Relaxed surfaces of RuSi7Cu16Cd8Te8S24 (Cm)

Miller indices refer to the conventional cell with roughly a = 16.0 Å, b = 15.8 Å, c = 13.1 Å, beta = 125.8°. A slab's termination, or an adsorbate's site, needn't be the most stable one. Unless it was free, the lattice is the bulk crystal's, which may come from another functional.

A (001) slab (8 Cd, 16 Cu, 1 Ru, 24 S, 7 Si and 8 Te atoms), relaxed in r2SCAN with the first 24 atoms held:
64
Lattice="11.2727 0 0 -0.0537 11.2725 0 0 0 25.0565" pbc="T T F"
S 5.341 0.318 11.058
S 10.958 0.313 11.12
S 5.302 5.942 11.057
S 10.927 5.93 11.058
Te 2.783 2.89 11.201
Te 8.4 2.859 11.206
Te 2.759 8.473 11.238
Te 8.342 8.476 11.201
Cu 1.084 1.528 12.533
Cu 6.675 1.494 12.536
Cu 9.757 4.59 12.536
Cu 0.932 7.146 12.524
Cu 9.696 10.182 12.533
Cu 4.078 10.306 12.524
Cu 4.118 4.635 12.551
Cu 6.603 7.133 12.551
S 2.48 0.114 13.618
S 11.117 8.792 13.618
S 8.052 0.03 13.696
S 5.603 3.229 13.668
S 11.228 3.221 13.696
S 2.379 5.686 13.689
S 8.017 5.654 13.668
S 5.544 8.866 13.689
S 8.834 0.334 8.204
Cu 9.807 4.286 8.248
S 5.342 8.165 8.244
Cu 4.071 9.874 8.178
S 2.86 0.317 8.334
Cu 6.953 1.317 8.309
S 5.286 2.663 8.301
S 2.951 5.918 8.262
S 8.492 5.966 8.31
S 10.944 8.303 8.33
S 11.175 2.656 8.363
Cu 9.219 9.586 8.947
Cd 6.743 4.45 9.591
Cd 1.298 4.585 9.555
Si 4.061 7.035 9.612
Si 9.78 7.082 9.632
Cd 6.579 9.979 9.569
Si 4.118 1.467 9.655
Si 9.903 1.552 9.687
Cd 1.128 10.046 9.657
Ru 1.193 10.007 14.92
Cu 9.866 11.153 14.867
Cd 4.132 1.545 14.983
Si 1.305 4.376 14.973
Si 6.813 4.432 14.994
Si 6.872 9.956 14.976
Cd 9.718 7.084 15.053
Cd 3.828 7.383 15.094
Cd 10.163 2.469 15.898
S 2.714 3.32 16.203
S 8.297 8.949 16.216
S 2.273 8.846 16.393
S 7.958 3.435 16.519
Cu 6.778 1.683 16.647
Cu 1.409 1.706 16.656
Te 11.22 5.474 16.744
Te 5.326 5.621 16.693
Cu 6.93 7.398 16.674
Te 5.351 10.999 16.735
Te 11.157 11.131 16.967

A (110) slab (16 Cd, 32 Cu, 2 Ru, 48 S, 14 Si and 16 Te atoms), relaxed in r2SCAN with the first 76 atoms held:
128
Lattice="11.2727 0 0 -5.4266 11.9261 0 0 0 34.5477" pbc="T T F"
S 2.701 5.658 11.549
S 8.375 5.653 11.541
S 5.675 11.6 11.526
S 0.102 11.57 11.625
Cd 1.568 1.516 12.198
Cd -1.184 7.482 12.241
Cd 7.205 1.463 12.275
Cd 4.469 7.411 12.278
Te -0.086 3.597 12.989
Te 5.554 3.594 12.96
Te -2.813 9.593 12.987
Te 2.877 9.559 13.001
Cu 1.645 5.394 13.608
Cu 7.303 5.377 13.582
Cu -0.986 11.34 13.588
Cu 4.616 11.37 13.588
S 2.994 1.114 14.362
S 8.629 1.11 14.4
S 0.26 7.09 14.369
S 5.918 7.061 14.403
Si 4.166 2.854 14.902
Si 9.797 2.852 14.918
Si 1.449 8.814 14.912
Si 7.085 8.813 14.918
S 3.009 4.632 15.304
S 8.64 4.628 15.307
S 0.292 10.583 15.336
S 5.917 10.577 15.326
Cu 1.255 0.575 15.814
Cu -1.44 6.528 15.848
Cu 6.888 0.582 15.861
Cu 4.215 6.527 15.868
S -0.231 2.208 16.562
S 5.418 2.237 16.557
S -2.941 8.159 16.565
S 2.688 8.169 16.558
Cd 1.498 3.995 17.26
Cd 7.115 4.102 17.277
Cd -1.212 9.955 17.287
Cd 4.427 9.955 17.305
Te 2.59 0.162 17.981
Te 8.246 0.181 18.006
Te -0.086 6.157 18.006
Te 5.466 6.166 18.069
Cu 4.289 1.966 18.593
Cu 9.97 1.985 18.622
Cu 7.259 7.912 18.595
Cu 1.616 7.991 18.646
S 2.893 3.574 19.362
S 8.594 3.682 19.402
S 5.893 9.627 19.429
S 0.224 9.66 19.428
Si -1.489 5.41 19.934
Si -4.21 11.368 19.941
Si 1.413 11.398 19.936
Ru 4.085 5.345 20.028
S 0.032 1.199 20.339
S 5.687 1.256 20.316
S -2.659 7.183 20.325
S 2.972 7.268 20.294
Cu 1.241 3.087 20.82
Cu 6.896 3.152 20.927
Cu -1.498 9.093 20.891
Cu 4.107 9.125 20.878
S -0.225 4.779 21.576
S -2.951 10.758 21.591
S 2.647 10.763 21.599
S 5.475 4.749 21.675
Cd 1.515 6.621 22.249
Cd 9.842 0.589 22.329
Cd 4.189 0.66 22.291
Cd 7.151 6.567 22.325
Te 2.56 2.771 23.037
Te -0.14 8.701 23.039
Te 5.5 8.699 23.01
Te 8.25 2.737 23.051
Te 5.128 1.401 7.714
Te -3.131 7.292 7.722
Te -0.06 0.668 7.786
Te 2.851 6.664 7.792
Cd 3.799 3.964 7.977
Cd -4.487 9.914 8.009
Cu 1.193 2.588 9.024
Cu -1.39 8.469 9.084
Cu 4.15 8.486 9.085
Cu 6.869 2.465 9.183
S 0.134 4.556 9.241
S 3.109 10.469 9.253
S 5.991 4.577 9.438
S -2.33 10.472 9.404
Si 9.811 0.15 9.827
Si 1.449 6.135 9.818
Ru 4.258 0.345 9.909
Si 7.13 6.323 9.876
S 8.734 1.993 10.276
S 2.996 2.168 10.254
S 0.392 7.991 10.285
S 5.942 8.074 10.389
Cu -1.424 3.989 10.808
Cu -4.088 9.992 10.795
Cu 1.53 10.006 10.849
Cu 4.165 4.031 10.856
Cu 4.547 4.443 23.682
Cu -1.232 4.462 23.748
Cu -3.912 10.412 23.731
Cu 1.659 10.438 23.751
S 5.677 0.278 24.369
S 2.946 6.149 24.375
S -2.662 6.233 24.449
S -0.001 0.135 24.456
Si 3.976 7.992 24.947
Si 1.075 1.943 24.957
Si 6.928 1.938 25.062
Si -1.303 7.848 25.066
Cu 3.804 0.035 25.535
S -0.057 3.657 25.533
S 5.783 3.791 25.54
Cu 1.081 5.564 25.529
Cu 6.683 5.877 25.515
S 2.858 9.663 25.525
S -2.37 9.799 25.47
Cu 3.838 11.676 25.475
Cd 3.26 3.701 25.991
Cd 6.769 8.916 26.05
S 8.132 1.345 26.594
S 2.384 1.405 26.578
S -0.105 7.225 26.59
S 5.172 7.225 26.598

A (111) slab (16 Cd, 32 Cu, 2 Ru, 48 S, 14 Si and 16 Te atoms), relaxed in r2SCAN with the first 49 atoms held:
128
Lattice="11.2727 0 0 -5.4802 19.7753 0 0 0 26.129" pbc="T T F"
Si 4.166 2.551 10.87
Si 9.797 2.557 10.886
Si 7.063 12.444 10.883
Si 1.413 12.467 10.865
S 2.994 0.778 11.29
S 8.629 0.793 11.325
S 0.224 10.713 11.31
S 5.893 10.685 11.328
Cu 7.259 8.784 11.481
Cu 1.616 8.878 11.484
Cu -1.04 18.696 11.488
Cu 4.562 18.721 11.472
Te -0.086 6.973 11.866
Te 5.466 7.013 11.915
Te -2.867 16.885 11.858
Te 2.823 16.863 11.888
Cd 1.498 4.732 12.322
Cd 7.115 4.833 12.282
Cd -1.237 14.688 12.288
Cd 4.415 14.646 12.357
S -0.231 2.838 12.629
S 5.418 2.86 12.61
S -2.951 12.758 12.615
S 2.647 12.766 12.619
Cu 1.255 1.051 12.815
Cu 4.107 10.988 12.83
Cu 6.888 1.082 12.851
Cu -1.498 10.968 12.858
S 8.614 9.035 13.342
S 2.972 9.092 13.271
S 0.239 18.932 13.377
S 5.863 18.922 13.372
Si -1.489 7.31 13.905
Si -4.241 17.195 13.917
Si 1.395 17.193 13.911
Ru 4.085 7.302 14.019
S 2.893 5.438 14.346
S 8.594 5.551 14.325
S 0.206 15.432 14.321
S 5.865 15.424 14.364
Cu 4.289 3.662 14.501
Cu 9.97 3.693 14.516
Cu 1.591 13.585 14.527
Cu 7.249 13.557 14.513
Te 2.59 1.797 14.891
Te 8.246 1.826 14.903
Te -0.14 11.722 14.907
Te 5.5 11.705 14.884
Cd 1.515 9.529 15.284
S -2.083 19.191 7.255
S 3.226 19.269 7.336
S 0.257 9.339 7.402
S 5.937 9.393 7.488
S 0.227 5.894 8.113
Ru -1.241 17.405 8.073
S 5.866 5.944 8.162
S 3.106 15.864 8.164
S -2.761 15.909 8.316
Si 1.041 7.766 8.404
Si 3.993 17.718 8.37
Si 6.696 7.81 8.486
Te -0.226 2.195 8.722
Te 5.339 2.241 8.655
Te 2.571 12.141 8.658
Te -2.994 12.239 8.669
Cd 1.762 0.23 8.975
Cu 1.225 4.201 9.149
Cu 6.857 4.214 9.135
Cu 4.059 14.11 9.111
Cu -1.523 14.294 9.063
Cd 7.161 0.241 9.217
Cd -1.28 10.166 9.229
Cd 4.318 10.129 9.295
S 2.741 7.963 9.624
S 8.439 7.986 9.648
S 5.686 17.951 9.586
S 0.081 18.001 9.726
Cu -1.345 6.185 9.767
Cu 4.281 6.205 9.796
Cu 1.448 16.218 9.777
Cu -4.327 16.071 9.908
S 0.302 14.261 10.35
S 3.052 4.339 10.372
S 8.684 4.332 10.362
S 5.856 14.165 10.384
Cd 7.151 9.485 15.412
Cd -1.268 19.331 15.412
Cd 4.356 19.344 15.406
S -0.222 7.588 15.622
S 5.529 7.536 15.716
S -3.009 17.441 15.669
S 2.641 17.426 15.655
Cu 1.573 5.896 16.129
Cu 7.16 5.974 16.157
Cu -1.219 15.805 16.15
Cu 4.428 15.802 16.171
S 0.096 3.983 16.347
S 5.737 3.989 16.323
S 3.004 13.86 16.337
S -2.642 13.867 16.358
Si 1.197 2.215 16.934
Si 6.828 2.216 16.928
Si 4.084 12.069 16.919
Cu 3.799 7.944 16.99
Si -1.528 12.105 16.952
Cu -1.842 8.117 17.06
Cu -4.647 18 17.078
Cu 1.001 17.999 17.058
S 3.014 10.23 17.336
S 0.104 0.394 17.4
S 5.746 0.389 17.396
S -2.609 10.281 17.416
Cd 3.711 4.629 17.736
Cd 9.361 4.577 17.779
Cd 0.992 14.495 17.763
Cd 6.597 14.477 17.775
Cu 3.967 1.309 18.131
Cu 9.594 1.313 18.136
Cu 1.247 11.167 18.097
Cu 6.864 11.182 18.131
Te 7.949 6.744 18.494
Te 2.228 6.755 18.482
Te -0.477 16.624 18.484
Te 5.151 16.623 18.506
S 2.344 2.574 18.698
S 7.954 2.555 18.713
S -0.362 12.437 18.709
S 5.217 12.417 18.697

A (11-2) slab (16 Cd, 32 Cu, 2 Ru, 48 S, 14 Si and 16 Te atoms), relaxed in r2SCAN with the first 45 atoms held:
128
Lattice="11.2727 0 0 -5.3193 20.1739 0 0 0 26.1311" pbc="T T F"
Cd 1.796 17.975 10.856
S 0.346 9.866 11.207
S 5.97 9.875 11.2
S -2.31 19.985 11.216
S 3.321 19.982 11.212
Cu 1.645 1.566 11.831
Cu 7.303 1.591 11.811
Cu -0.932 11.671 11.812
Cu 4.669 11.675 11.842
S 2.701 3.64 11.918
S 8.375 3.648 11.913
S 0.156 13.647 11.874
S 5.728 13.748 11.896
Ru -1.235 15.339 12.328
Si 7.117 5.344 12.381
Si 1.466 5.351 12.409
Si 4.464 15.438 12.385
Te 8.49 7.358 12.931
Te 2.873 7.335 12.952
Te 0.147 17.361 12.98
Te 5.867 17.423 12.965
Cu 1.515 9.506 13.169
Cu 7.155 9.552 13.158
Cu -1.104 19.584 13.152
Cu 4.514 19.604 13.151
S 5.918 0.916 13.559
S 0.26 0.952 13.585
S -2.379 11.046 13.572
S 3.256 11.007 13.57
Cd 4.469 3.062 13.727
Cd 1.832 13.154 13.741
Cd 10.089 3.106 13.794
Cd 7.468 13.235 13.788
S 0.314 5.125 14.22
S 5.932 5.096 14.165
S 3.295 15.199 14.184
S -2.347 15.238 14.266
Cu -1.084 6.902 14.781
Cu 4.597 6.875 14.801
S 5.669 8.946 14.848
Cu -3.704 16.942 14.847
Cu 1.939 16.986 14.764
S -2.631 19.036 14.847
S 3.013 19.029 14.837
S 0.045 8.954 14.877
S 3.065 0.343 7.638
S 8.676 0.381 7.622
S 0.392 10.431 7.62
S 6.042 10.407 7.613
S 3.299 4.767 7.925
S 8.954 4.773 7.918
S 6.236 14.841 7.89
S 0.583 14.85 7.986
Cu -1.324 9.274 8.176
Cu 4.314 9.272 8.177
Cd 5.126 12.722 8.245
Cu -3.99 19.382 8.18
Cu 1.658 19.392 8.207
Cd 2.137 2.659 8.282
Cd 7.752 2.691 8.285
Cd -0.559 12.722 8.291
S 8.237 8.245 8.927
S 2.594 8.253 8.922
S 5.55 18.363 8.905
S -0.035 18.353 8.975
Cu 1.8 5.542 9.223
Cu 7.454 5.552 9.213
Cu 4.766 15.637 9.212
Si 9.826 0.009 9.398
Si 1.542 10.073 9.403
Si 7.185 10.069 9.407
Si -1.097 20.168 9.42
Cu -0.763 15.538 9.517
Te -0.09 2.061 9.919
Te 5.538 2.077 9.926
Te -2.77 12.142 9.936
Te 2.92 12.124 9.907
Cu 3.937 4.184 10.03
Cu 9.604 4.185 10.016
Cu 1.325 14.18 10.023
Cu 6.995 14.352 9.984
S -2.6 15.786 10.585
S 0.193 5.655 10.67
S 5.84 5.656 10.654
Cd -1.165 7.851 10.728
Cd 4.453 7.854 10.742
S 3.173 15.752 10.675
Cd -3.866 18.005 10.715
Si 7.081 0.543 15.348
Si -1.213 10.632 15.346
Si 1.418 0.524 15.353
Si 4.362 10.584 15.375
Te 2.809 2.555 15.942
Te 5.736 12.631 15.94
Te 0.105 12.705 15.914
Te 8.434 2.602 15.982
Cu 6.999 4.842 16.241
Cu 1.36 4.639 16.257
Cu -1.483 14.793 16.308
Cu 4.243 14.773 16.268
S 8.652 6.398 16.424
S 3.173 6.259 16.516
S 0.513 16.298 16.49
S 6.094 16.318 16.529
Cd 7.248 8.615 16.898
Cd -0.96 18.572 16.871
Cd 4.619 18.594 16.905
S 5.99 0.296 17.143
Cu 4.984 2.282 17.139
Cd 1.487 8.386 17.068
S 3.221 10.303 17.128
Cu 2.264 12.319 17.121
Cu 7.914 12.367 17.145
S 0.343 0.279 17.159
Cu 10.635 2.284 17.183
S -2.288 10.407 17.163
Ru -0.668 5.996 17.352
Si 4.936 6.019 17.626
Si -3.385 16.057 17.616
Si 2.248 16.031 17.651
S 5.749 4.149 18.029
S 0.155 4.115 18.055
S 3.038 14.159 18.081
S -2.631 14.19 18.155
Te -2.559 17.859 19.01
Te -0.278 7.69 19.102
Te 5.743 7.788 19.07
Te 3.064 17.826 19.058
